Relaxed structures: P-3m1 CaO2H2(0001) on Fm-3m ThO2(111)

4 cells of CaO2H2(0001) on 3 of ThO2(111), with [2-1-10] along [1-21]; the film is strained by −4.2% and −4.2% in the plane and +2.5% along its normal. The learned potential PET-MAD placed the film on the substrate, for up to three pairs of terminations. DFT then relaxed up to 6 Å on each side of the interface, with the rest of the substrate held and the rest of the film rigid, and the same atoms of each slab alone.

The interface (16 Ca, 32 H, 68 O and 18 Th atoms), relaxed in r2SCAN+rVV10:
134
Lattice="0 6.8458 0 -5.9287 -3.4229 0 0 0 51.2" pbc="T T F"
O -3.957 0.001 6.712
O -0.005 0.001 6.712
O -1.981 3.424 6.712
Th -3.955 -2.283 7.447
Th -1.979 1.14 7.447
Th -0.003 4.563 7.447
O -1.977 -1.138 8.288
O -3.954 2.284 8.288
O -0.001 2.284 8.288
O -3.952 -2.282 9.799
O -1.976 1.141 9.799
O 0 4.563 9.799
Th -1.978 -1.141 10.617
Th -3.955 2.282 10.617
Th -0.002 2.282 10.617
O -3.952 0 11.433
O 0 0 11.433
O -1.976 3.423 11.433
O -1.976 -1.141 13.047
O -3.952 2.282 13.047
O 0 2.282 13.047
Th -3.952 0 13.854
Th 0 0 13.854
Th -1.976 3.423 13.854
O -3.952 -2.282 14.66
O -1.976 1.141 14.66
O 0 4.564 14.66
O -3.952 0 16.274
O 0 0 16.274
O -1.976 3.423 16.274
Th -3.952 -2.282 17.081
Th -1.976 1.141 17.081
Th 0 4.564 17.081
O -1.976 -1.141 17.887
O -3.952 2.282 17.887
O 0 2.282 17.887
O -1.978 1.142 19.509
O -3.95 4.564 19.505
O 0 4.562 19.504
Th -1.969 -1.136 20.314
Th -3.96 2.285 20.31
Th 0 2.273 20.313
O -3.959 -0.01 21.134
O -5.927 3.421 21.132
O -1.969 3.434 21.137
O -1.972 -1.114 22.705
O -3.947 2.28 22.668
O -0.015 2.259 22.704
Th -3.954 0 23.494
Th -5.91 3.414 23.549
Th -1.976 3.423 23.491
O -5.896 1.15 24.173
O -3.942 4.523 24.19
O -2.055 1.188 24.277
H -3.701 -1.636 25.64
H -1.294 0.74 25.701
H -3.196 1.832 25.693
H -0.372 4.171 25.706
O -0.61 0.409 26.33
O -3.633 -1.05 26.43
O -3.606 2.158 26.509
O -0.776 3.835 26.539
Ca -4.609 3.919 27.559
Ca -4.654 0.49 27.737
Ca -1.675 5.626 27.667
Ca -1.642 2.18 27.773
O -5.566 -1.273 28.898
O -2.667 0.467 28.921
O -5.625 2.274 28.853
O -2.669 3.9 28.866
H -5.673 -1.386 29.849
H -5.444 2.213 29.797
H -2.78 4.054 29.811
H -2.58 0.405 29.878
H -3.773 -1.145 30.399
H -0.621 0.311 30.4
H -3.493 2.192 30.397
H -0.723 3.908 30.387
O -3.643 -1.24 31.349
O -0.678 0.471 31.349
O -3.643 2.183 31.349
O -0.678 3.894 31.349
Ca -4.63 0.471 32.558
Ca -1.666 2.183 32.558
Ca -4.63 3.894 32.558
Ca -1.666 5.606 32.558
O -5.618 -1.242 33.766
O -2.654 0.469 33.766
O -5.618 2.181 33.766
O -2.654 3.892 33.766
H -5.616 -1.241 34.733
H -2.651 0.47 34.733
H -5.616 2.182 34.733
H -2.651 3.893 34.733
H -3.641 -1.238 35.232
H -0.677 0.473 35.232
H -3.641 2.184 35.232
H -0.677 3.896 35.232
O -3.643 -1.24 36.199
O -0.678 0.471 36.199
O -3.643 2.183 36.199
O -0.678 3.894 36.199
Ca -4.63 0.471 37.408
Ca -1.666 2.183 37.408
Ca -4.63 3.894 37.408
Ca -1.666 5.606 37.408
O -5.618 -1.242 38.616
O -2.654 0.469 38.616
O -5.618 2.181 38.616
O -2.654 3.892 38.616
H -5.617 -1.239 39.578
H -2.653 0.473 39.578
H -5.617 2.184 39.578
H -2.653 3.896 39.578
H -3.644 -1.24 40.139
H -0.679 0.472 40.139
H -3.644 2.183 40.139
H -0.679 3.895 40.139
O -3.643 -1.24 41.1
O -0.679 0.471 41.1
O -3.643 2.183 41.1
O -0.679 3.894 41.1
Ca -4.631 0.471 42.31
Ca -1.666 2.182 42.31
Ca -4.631 3.894 42.31
Ca -1.666 5.605 42.31
O -5.62 -1.242 43.502
O -2.656 0.469 43.502
O -5.62 2.181 43.502
O -2.656 3.892 43.502
H -5.605 -1.236 44.458
H -2.641 0.475 44.458
H -5.605 2.187 44.458
H -2.641 3.898 44.458

The strained slab of P-3m1 CaO2H2(0001) alone (16 Ca, 32 H and 32 O atoms), relaxed in r2SCAN+rVV10:
80
Lattice="0 6.8458 0 -5.9287 -3.4229 0 0 0 32" pbc="T T F"
H -3.615 -1.257 6.53
H -0.65 0.451 6.529
H -3.62 2.174 6.529
H -0.65 3.878 6.528
O -3.638 -1.236 7.486
O -0.674 0.474 7.486
O -3.639 2.189 7.486
O -0.674 3.898 7.485
Ca -4.624 0.474 8.679
Ca -1.66 2.185 8.678
Ca -4.625 3.897 8.682
Ca -1.66 5.607 8.681
O -5.614 -1.232 9.884
O -2.648 0.471 9.883
O -5.614 2.187 9.885
O -2.65 3.893 9.885
H -5.607 -1.277 10.846
H -2.657 0.5 10.846
H -5.608 2.159 10.847
H -2.626 3.918 10.847
H -3.635 -1.224 11.404
H -0.686 0.436 11.404
H -3.638 2.218 11.404
H -0.656 3.858 11.405
O -3.648 -1.241 12.366
O -0.683 0.47 12.366
O -3.648 2.182 12.366
O -0.683 3.893 12.366
Ca -4.635 0.471 13.575
Ca -1.67 2.182 13.575
Ca -4.635 3.893 13.575
Ca -1.67 5.605 13.575
O -5.623 -1.243 14.784
O -2.659 0.469 14.784
O -5.623 2.18 14.784
O -2.659 3.892 14.784
H -5.621 -1.242 15.75
H -2.656 0.469 15.75
H -5.621 2.181 15.75
H -2.656 3.892 15.75
H -3.646 -1.239 16.249
H -0.681 0.472 16.249
H -3.646 2.184 16.249
H -0.681 3.895 16.249
O -3.648 -1.241 17.216
O -0.683 0.47 17.216
O -3.648 2.182 17.216
O -0.683 3.893 17.216
Ca -4.635 0.471 18.425
Ca -1.67 2.182 18.425
Ca -4.635 3.893 18.425
Ca -1.67 5.605 18.425
O -5.623 -1.243 19.634
O -2.659 0.469 19.634
O -5.623 2.18 19.634
O -2.659 3.892 19.634
H -5.622 -1.239 20.595
H -2.658 0.472 20.595
H -5.622 2.183 20.595
H -2.658 3.895 20.595
H -3.648 -1.24 21.156
H -0.684 0.471 21.156
H -3.648 2.183 21.156
H -0.684 3.894 21.156
O -3.648 -1.241 22.117
O -0.684 0.47 22.117
O -3.648 2.182 22.117
O -0.684 3.893 22.117
Ca -4.636 0.47 23.327
Ca -1.671 2.182 23.327
Ca -4.636 3.893 23.327
Ca -1.671 5.605 23.327
O -5.625 -1.243 24.519
O -2.661 0.468 24.519
O -5.625 2.18 24.519
O -2.661 3.891 24.519
H -5.61 -1.237 25.476
H -2.645 0.475 25.476
H -5.61 2.186 25.476
H -2.645 3.898 25.476
